Relaxed structures: amorphous In32Sn30Ga23Zn15 oxide

A learned potential made each cell by melting and quenching, and DFT then relaxed it at 0 K.

A cell of the glass, with its volume free (Ga9In13O63Sn12Zn6), relaxed in r2SCAN+rVV10:
103
Lattice="10.9375 0 0 0 10.9375 0 0 0 10.9375" pbc="T T T"
Sn 2.802 10.135 0.034
Sn 8.135 3.906 0.338
O 10.144 3.566 0.641
O 0.804 5.783 0.659
Ga 2.738 3.514 0.795
Sn 5.281 1.556 0.905
In 2.66 6.938 0.946
Zn 6.054 9.053 0.896
O 9.378 0.631 1.059
O 3.356 0.803 1.139
In 5.575 5.812 1.249
O 7.109 2.416 1.328
O 3.948 8.936 1.292
O 1.167 10.503 1.398
Sn 10.196 9.816 1.491
O 6.368 10.853 1.471
O 3.425 5.045 1.644
O 6.767 7.439 1.623
O 10.263 7.846 1.866
O 7.999 4.834 2.143
Ga 7.921 0.624 2.209
Zn 0.112 4.479 2.155
O 1.721 2.984 2.296
Ga 1.768 1.064 2.436
In 8.57 6.825 2.554
O 4.844 2.411 2.786
O 2.398 7.345 2.935
O 8.854 9.932 3.018
O 5.516 5.183 3.264
In 6.842 3.385 3.39
O 10.33 5.628 3.539
In 3.526 9.064 3.486
O 8.18 1.788 3.589
In 3.641 4.345 3.652
O 2.776 0.207 3.8
O 0.443 1.156 3.832
O 5.282 10.48 3.979
In 0.954 6.979 4.397
O 7.754 7.495 4.357
Sn 4.407 1.26 4.512
O 1.947 4.976 4.732
Ga 8.867 9.073 4.75
In 6.07 6.43 4.932
O 4.782 8.056 4.895
O 1.824 8.972 4.903
O 3.188 2.757 4.961
In 1.096 2.92 4.954
Zn 9.223 5.007 5.03
O 5.99 2.267 5.201
O 7.318 4.618 5.229
In 8.946 1.158 5.34
O 10.102 7.78 5.325
Sn 1.13 10.755 5.285
O 10.067 3.245 5.359
O 7.642 10.142 5.608
O 10.131 10.431 5.629
Sn 5.724 9.654 5.769
O 4.75 5.044 5.906
Ga 6.04 3.699 6.339
O 4.109 10.917 6.394
O 1.333 1.384 6.532
O 1.16 6.611 6.558
In 2.814 5.338 6.747
O 8.328 2.139 7.02
O 9.139 5.527 7.144
Sn 10.34 7.258 7.242
Zn 9.575 3.532 7.284
O 6.072 8.37 7.303
O 6.33 10.864 7.682
O 0.472 9.014 7.933
O 6.025 3.006 8.038
O 3.328 7.053 7.999
O 3.18 3.841 8.122
O 0.226 3.769 8.226
O 8.665 7.831 8.249
Sn 4.486 0.167 8.41
O 6.169 5.912 8.364
Ga 7.423 9.268 8.427
In 1.677 2.222 8.505
Sn 7.361 1.463 8.611
Ga 7.992 6.083 8.598
Ga 1.816 7.868 8.649
O 8.607 10.679 8.694
Sn 5.046 7.577 8.951
Ga 10.384 10.21 9.007
O 0.37 6.607 9.075
In 4.899 4.272 9.296
O 3.957 9.361 9.297
O 2.858 0.692 9.374
O 0.23 0.867 9.392
O 8.514 2.592 9.764
O 5.743 0.985 9.887
O 6.509 8.591 9.929
Sn 0.119 4.717 9.974
O 9.032 5.429 10.043
O 1.571 3.356 10.368
O 4.301 6.445 10.511
O 1.808 8.39 10.491
O 10.037 9.196 10.525
Zn 10.131 1.767 10.672
O 6.431 4.697 10.701
O 4.307 3.064 10.922
Zn 10.73 7.435 10.872

A cell of the glass, with its volume free (Ga9In13O63Sn12Zn6), relaxed in r2SCAN+rVV10:
103
Lattice="10.7995 0 0 0 10.7995 0 0 0 10.7995" pbc="T T T"
In 10.285 9.92 0.166
O 8.562 0.514 0.429
O 2.129 3.042 0.459
O 0.719 8.032 0.571
O 6.48 9.403 0.551
Ga 3.704 4.231 0.67
O 3.868 8.567 0.802
In 6.478 0.666 0.868
O 0.41 0.858 0.884
O 7.739 6.997 0.87
Ga 6.928 5.397 1.031
Sn 9.741 7.223 1.1
O 5.075 5.636 1.252
In 0.636 4.243 1.382
Sn 9.363 1.831 1.61
Sn 2.851 1.385 1.841
O 4.766 0.39 2.04
O 9.332 8.997 2.041
Zn 7.359 8.78 2.141
O 4.153 3.118 2.176
O 7.274 2.095 2.325
O 9.875 3.489 2.484
O 1.845 5.232 2.735
Sn 4.18 9.319 2.692
O 2.406 10.412 2.725
O 7.234 5.139 2.889
O 10.049 6.401 2.928
O 1.469 2.312 2.993
Zn 4.733 6.439 3.124
O 5.876 8.106 3.221
In 5.978 3.499 3.298
O 3.25 7.648 3.344
O 9.672 0.863 3.412
In 1.322 7.027 3.846
O 7.47 10.232 3.753
In 2.664 3.718 3.939
In 9.624 9.617 4.049
Zn 7.692 1.256 4.336
O 4.513 4.866 4.307
Sn 8.621 5.87 4.303
In 10.559 2.362 4.545
O 0.713 8.938 4.479
O 4.497 9.934 4.635
O 8.224 7.978 4.943
In 2.375 10.46 4.853
O 3.35 1.852 4.953
O 9.265 4.079 5.017
O 6.548 2.729 5.15
Sn 6.35 9.209 5.071
O 1.162 3.483 5.589
O 2.119 6.048 5.569
O 10.155 6.486 5.636
O 7.266 5.538 5.796
O 8.947 1.756 5.914
O 1.028 0.835 6.009
Zn 4.975 2.111 6.023
Ga 3.745 5.303 5.968
O 9.517 9.791 6.447
O 6.711 10.793 6.422
O 5.75 7.94 6.455
Ga 2.266 2.233 6.562
Sn 7.951 3.656 6.564
In 0.456 5.099 6.697
O 2.521 9.472 6.702
O 3.574 3.683 6.848
Sn 9.264 7.808 6.832
Ga 6.341 6.272 7.373
In 3.926 8.234 7.4
Sn 8.533 0.525 7.468
O 4.373 6.137 7.472
In 0.685 9.998 7.476
O 4.448 1.243 7.594
O 6.506 4.449 7.88
O 9.447 4.455 7.858
O 0.127 7.932 7.946
O 7.612 2.243 8.088
O 7.845 7.234 8.091
Ga 5.819 0.198 8.254
O 1.998 2.26 8.442
O 1.415 5.199 8.477
O 10.206 0.642 8.604
Zn 3.274 4.708 8.618
O 7.456 10.137 8.771
O 4.722 9.633 8.875
Zn 3.844 1.985 9.279
Ga 6.4 3.237 9.298
O 2.929 7.849 9.265
O 1.302 10.226 9.545
In 1.075 6.885 9.612
O 5.768 7.015 9.603
Ga 9.306 4.346 9.685
Sn 0.798 1.626 9.841
O 4.57 3.766 9.835
Sn 7.244 8.376 9.807
O 5.859 1.479 9.857
O 9.225 8.369 10.139
Sn 3.149 9.69 10.115
O 10.188 2.943 10.515
O 7.573 4.183 10.537
Ga 4.232 6.961 10.647
O 3.14 0.797 10.71
O 2.853 5.706 10.696
O 10.311 5.576 10.774

A cell of the glass, with its volume free (Ga9In13O63Sn12Zn6), relaxed in r2SCAN+rVV10:
103
Lattice="10.834 0 0 0 10.834 0 0 0 10.834" pbc="T T T"
O 10.335 0.983 0.045
O 1.529 9.912 0.045
In 8.478 6.389 0.251
O 6.335 6.655 0.285
In 6.306 8.889 0.255
O 5.333 1.487 0.475
In 3.062 5.737 0.567
O 10.573 6.793 0.562
O 9.507 4.411 0.707
O 4.222 9.441 0.83
O 3.5 3.704 0.914
O 7.748 1.92 1.188
Zn 5.433 3.687 1.236
Sn 0.885 8.358 1.32
O 9.976 9.54 1.334
O 2.653 1.155 1.572
In 0.391 0.565 1.882
Ga 8.573 3.343 2.011
O 6.99 4.381 2.022
O 7.092 9.953 1.953
O 1.961 6.701 2.213
O 7.966 7.04 2.307
Ga 3.399 10.266 2.302
In 0.055 5.598 2.358
O 4.622 6.115 2.398
In 6.279 1.111 2.52
O 1.235 3.862 2.489
Ga 2.852 2.835 2.634
Ga 6.461 6.014 2.639
O 1.489 9.762 2.779
O 10.007 1.961 2.858
Sn 8.474 8.854 2.938
O 4.708 2.859 3.036
O 10.438 7.659 3.153
O 9.374 4.473 3.252
O 3.789 8.736 3.394
O 4.69 0.192 3.494
Sn 3.359 6.856 3.842
O 1.864 1.931 4.031
Ga 0.28 3.058 3.98
O 9.681 10.001 4.05
O 7.387 1.865 4.195
O 6.904 8.666 4.447
Zn 9.041 0.902 4.502
O 6.559 5.45 4.516
O 3.158 4.996 4.586
Sn 0.486 8.83 4.638
In 4.976 4.069 4.694
Sn 5.052 9.48 4.777
O 1.749 7.303 4.981
In 8.759 4.708 5.138
O 0.078 4.405 5.244
O 10.52 1.671 5.558
O 4.546 7.602 5.564
Ga 1.469 1.133 5.652
Zn 1.487 5.509 5.734
O 1.605 10.15 5.759
In 6.586 7.088 5.997
Ga 6.983 2.019 6.082
O 5.295 2.691 6.126
O 8.528 6.37 6.208
O 10.464 8.428 6.405
O 5.087 10.536 6.455
O 8.009 0.569 6.612
O 8.243 3.366 6.609
O 2.277 2.091 6.991
O 2.466 5.385 7.369
In 4.203 1.461 7.472
In 9.615 1.661 7.483
O 5.448 6.042 7.479
O 7.516 8.425 7.454
Zn 0.979 9.246 7.552
Sn 9.253 7.496 7.712
Ga 3.691 6.733 7.788
In 6.644 10.206 7.965
O 2.708 8.337 8.091
O 0.017 3.314 8.195
Zn 9.066 4.449 8.168
O 10.48 5.983 8.21
O 6.06 1.385 8.391
Sn 1.989 3.733 8.416
O 10.576 10.818 8.378
O 3.84 3.094 8.926
O 8.007 5.871 9.021
O 10.565 8.393 9.142
O 3.245 0.332 9.238
O 8.678 2.673 9.216
O 5.284 9.029 9.254
Sn 6.003 5.624 9.381
Zn 1.187 0.516 9.523
O 4.085 6.163 9.623
Ga 0.64 6.625 9.65
O 7.728 0 9.789
Sn 3.326 9.174 9.866
O 1.6 2.336 10.047
Sn 7.013 1.94 10.08
O 1.432 4.945 10.061
O 6.205 3.833 10.197
Sn 9.513 9.976 10.173
In 10.491 3.07 10.356
O 8.251 8.394 10.402
Sn 3.514 1.946 10.599
O 2.107 7.532 10.598

A cell of the glass, with its volume free (Ga10In12O63Sn12Zn6), relaxed in r2SCAN+rVV10:
103
Lattice="10.9837 0 0 0 10.9837 0 0 0 10.9837" pbc="T T T"
O 8.898 3.408 0.077
O 0.931 1.773 0.176
Zn 1.903 5.903 0.318
O 8.33 6.597 0.281
O 0.479 4.626 0.524
Sn 4.61 7.323 0.6
O 2.408 10.158 0.876
Zn 10.762 0.327 1.019
Ga 4.481 10.318 0.96
In 2.721 1.643 1.094
O 0.76 7.466 1.094
O 6.396 10.153 1.194
O 3.933 3.353 1.266
O 6.406 1.987 1.594
O 3.511 5.878 1.553
O 9.013 0.564 1.764
O 7.362 4.744 1.943
In 8.388 2.518 1.957
O 6.237 7.351 1.958
O 4.059 8.697 2.057
Ga 8.101 6.675 2.164
Ga 0.046 4.554 2.303
O 3.984 0.513 2.458
O 9.808 5.887 2.636
O 9.12 8.35 2.582
In 7.941 10.063 2.557
O 0.686 0.312 2.737
Ga 3.123 4.399 2.739
O 10.264 3.004 2.847
Sn 0.027 7.504 2.924
O 2.128 2.75 2.969
Zn 5.182 1.935 3.103
In 2.459 10.239 3.161
O 1.42 5.334 3.342
Sn 5.314 8.217 3.544
O 1.578 8.478 3.731
O 7.538 2.625 3.901
O 4.617 3.988 3.927
In 6.65 4.597 3.928
Sn 0.577 1.907 3.969
O 7.406 6.583 4.071
O 6.489 9.766 4.068
O 3.957 9.494 4.736
O 4.475 6.892 4.786
O 10.732 7.074 4.877
O 9.833 1.034 4.951
O 1.682 0.421 5.076
O 5.034 1.484 5.067
Zn 0.402 5.19 5.236
O 0.56 3.274 5.509
Sn 8.833 7.023 5.463
In 2.592 7.897 5.486
O 8.868 9.1 5.48
Sn 8.137 1.915 5.617
Sn 5.42 10.608 5.701
O 9.32 5.035 5.773
In 10.765 10.388 5.862
In 4.524 3.396 6.014
O 6.666 3.747 6.039
O 7.246 0.336 6.483
O 1.141 9.021 6.577
Ga 2.567 0.793 6.676
O 1.504 6.246 6.701
In 5.361 6.942 6.723
O 7.306 6.469 6.802
O 2.861 2.622 6.944
O 6.1 9.008 6.852
Sn 8.062 4.619 7.243
O 4.453 5.113 7.217
O 4.051 10.878 7.235
Ga 0.97 2.887 7.262
Sn 8.056 9.46 7.306
O 8.7 2.684 7.373
O 9.555 7.485 7.412
Ga 0.405 7.601 7.479
O 3.598 7.766 7.524
O 0.92 1.015 7.567
O 9.726 10.503 7.736
In 2.825 5.856 8.317
O 0.392 4.011 8.549
In 3.786 9.473 8.748
Zn 8.353 1.405 8.817
Ga 0.125 0.01 9.033
O 8.366 5.223 9.075
O 1.813 9.969 9.103
O 7.871 8.741 9.156
O 0.386 7.417 9.342
O 10.066 1.487 9.535
O 6.909 0.614 9.629
In 9.267 7.219 9.557
O 2.865 4.622 9.902
O 6.021 3.411 10.151
Sn 10.807 3.19 10.278
O 2.909 7.429 10.318
O 4.979 9.034 10.38
Zn 6.93 9.782 10.4
O 5.561 5.858 10.562
O 10.648 9.95 10.597
O 4.282 0.827 10.736
Sn 1.35 8.823 10.727
Ga 5.946 1.636 10.834
Ga 4.438 4.318 10.772
Sn 7.403 4.823 10.842

A cell of the glass, with its volume free (Ga9In13O63Sn12Zn6), relaxed in r2SCAN+rVV10:
103
Lattice="11.0074 0 0 0 11.0074 0 0 0 11.0074" pbc="T T T"
O 10.687 9.486 0.009
In 4.112 10.369 0.16
Sn 0.866 0.125 0.266
O 7.509 0.314 0.308
O 10.257 1.482 0.308
O 3.693 4.27 0.51
O 7.798 8.348 0.487
O 4.73 1.4 0.587
Sn 5.815 4.667 0.748
O 10.37 6.426 0.741
O 7.596 5.458 1.2
O 2.266 9.911 1.157
In 8.241 2.002 1.256
O 2.887 6.799 1.294
Sn 9.81 8.29 1.275
O 1.634 1.719 1.38
Zn 0.161 3.065 1.456
Sn 7.155 9.856 1.705
O 5.18 9.585 1.796
O 6.484 3.115 1.976
O 9.404 3.416 2.088
O 1.14 4.668 2.058
Ga 2.22 8.304 2.084
O 5.086 5.606 2.406
Sn 5.136 1.799 2.542
Sn 3.113 5.016 2.456
O 0.471 7.876 2.541
O 9.102 9.763 2.529
Ga 10.901 5.999 2.632
O 6.914 0.628 2.834
O 9.044 7.05 2.847
In 6.902 6.516 2.897
O 3.64 3.089 3.037
In 2.218 1.471 3.422
O 4.082 0.452 3.542
O 6.909 8.562 3.457
Zn 8.775 4.015 3.836
O 2.922 8.659 3.775
In 4.844 9.36 3.958
O 10.365 5.16 4.206
O 0.921 0.1 4.319
O 2.56 5.582 4.325
Sn 8.976 8.472 4.259
O 7.269 5.148 4.371
In 7.539 0.518 4.813
O 8.394 2.365 4.79
O 1.239 2.613 4.867
In 1.276 9.163 5.041
O 10.641 7.933 5.167
O 5.204 7.18 5.293
In 0.851 4.529 5.45
O 8.77 10.018 5.462
O 5.927 10.196 5.541
Ga 0.755 1.153 5.992
Sn 3.562 6.231 5.99
O 8.138 7.334 5.975
O 4.927 2.034 6.143
Sn 6.661 5.862 6.119
O 2.103 7.599 6.29
O 4.959 4.858 6.6
Zn 9.947 6.851 6.706
In 8.465 2.574 6.817
O 1.041 10.357 6.786
O 2.422 4.681 6.868
In 7.431 9.154 6.894
Ga 5.331 0.459 6.951
O 7.28 0.696 6.994
O 10.467 2.003 7.052
Sn 3.694 3.179 7.139
O 2.314 1.638 7.216
O 7.748 4.521 7.152
O 10.83 5.216 7.225
O 4.02 10.161 7.413
O 6.192 7.826 7.955
Sn 1.602 7.598 8.229
O 10.686 7.926 8.187
O 3.623 6.938 8.259
Sn 2.255 10.926 8.27
Ga 4.495 8.618 8.4
O 8.307 9.558 8.745
O 5.504 0.739 8.94
O 8.426 2.207 8.933
Zn 7.757 4.396 9.04
Ga 0.298 4.84 8.986
O 3.969 3.239 9.109
Zn 10.199 9.535 9.057
O 0.355 0.143 9.228
In 7.538 0.362 9.225
In 10.477 2.089 9.218
O 2.465 9.103 9.216
O 8.024 6.373 9.533
O 1.11 3.288 9.606
O 1.442 6.15 9.612
O 9.705 4.341 9.869
Ga 6.7 7.625 9.929
Ga 5.239 2.222 9.957
O 5.281 9.034 10.044
O 2.69 0.661 10.134
O 6.571 3.456 10.316
In 3.396 6.084 10.34
O 5.443 6.26 10.519
Zn 2.625 2.716 10.68
Ga 8.943 5.645 10.965

A cell of the glass, with its volume free (Ga9In13O63Sn12Zn6), relaxed in r2SCAN+rVV10:
103
Lattice="10.7355 0 0 0 10.7355 0 0 0 10.7355" pbc="T T T"
O 4.09 4.937 0.063
O 7.126 9.33 0.076
O 6.041 2.572 0.342
O 1.071 6.086 0.425
Sn 4.261 1.525 0.611
O 6.893 5.376 0.602
In 3.097 6.701 0.657
O 10.591 9.312 0.98
Ga 5.411 4.253 1.175
O 1.196 3.272 1.328
In 8.659 8.634 1.253
Sn 5.5 9.006 1.308
O 2.646 0.68 1.393
In 7.942 2.28 1.367
O 9.327 6.605 1.436
Ga 0.89 1.427 1.576
In 2.058 9.422 1.998
O 4.249 2.912 2.135
O 9.845 1.831 2.227
Ga 0.476 6.447 2.175
O 6.845 7.838 2.22
O 3.797 8.266 2.268
O 8.502 4.146 2.386
O 2.561 5.849 2.526
Sn 7.511 5.929 2.544
Zn 2.444 3.84 2.724
O 5.491 10.481 2.67
O 5.592 5.248 2.773
O 8.702 9.962 2.89
O 0.985 0.118 3.123
O 6.858 2.066 3.212
O 0.705 8.08 3.195
Sn 10.131 3.433 3.408
O 0.12 5.293 3.556
In 4.039 6.143 3.95
In 7.203 0.129 4.032
O 1.191 2.747 4.004
O 8.444 6.868 4.04
Sn 10.321 9.596 3.956
Sn 5.064 2.637 4.128
Zn 4.38 9.945 4.212
O 3.622 4.009 4.386
O 3.632 1.08 4.512
Ga 1.807 1.237 4.871
O 6.415 4.064 5.059
O 9.304 3.769 5.228
Zn 7.219 7.901 5.194
O 8.656 1.127 5.343
In 9.879 6.045 5.299
O 5.528 6.774 5.328
O 6.154 9.581 5.278
O 3.265 9.05 5.497
O 9.079 9.2 5.542
O 0.587 10.594 5.55
O 6.022 1.592 5.628
Ga 7.67 2.733 5.621
O 2.946 6.265 5.82
In 2.586 4.18 6.188
O 0.657 4.947 6.514
O 1.82 2.195 6.603
O 7.938 6.398 6.587
O 0.08 7.54 6.575
Zn 1.595 9.12 6.567
Sn 4.206 7.642 6.656
Sn 9.591 0.031 6.79
Sn 6.244 5.056 6.853
In 5.308 0.215 6.974
O 4.417 3.865 7.172
O 7.741 3.588 7.326
In 9.958 3.679 7.409
O 5.268 9.029 7.776
O 9.521 1.661 7.924
In 8.917 7.632 7.946
Sn 1.066 6.436 8.025
O 5.186 6.437 7.983
O 2.55 7.952 7.982
O 3.414 0.22 8.074
O 0.733 10.415 8.075
O 8.653 9.717 8.275
O 6.493 1.001 8.542
Sn 1.954 1.503 8.497
O 10.034 5.428 8.623
O 2.376 5.112 8.802
O 0.627 2.985 9.047
Ga 4.112 4.235 8.993
O 6.051 4.503 9.044
Zn 7.027 2.814 9.089
O 10.657 7.784 9.188
In 3.856 9.237 9.279
Ga 7.477 10.557 9.512
O 7.814 6.978 9.556
O 3.377 2.507 9.724
Ga 6.089 6.35 9.742
Ga 9.892 1.886 9.776
Sn 0.515 9.511 9.893
O 8.759 3.347 10.261
O 0.674 0.833 10.399
Zn 1.445 4.233 10.404
In 8.983 5.439 10.435
O 4.859 7.618 10.533
O 8.596 0.812 10.625
O 2.287 8.835 10.648
O 4.794 10.453 10.717
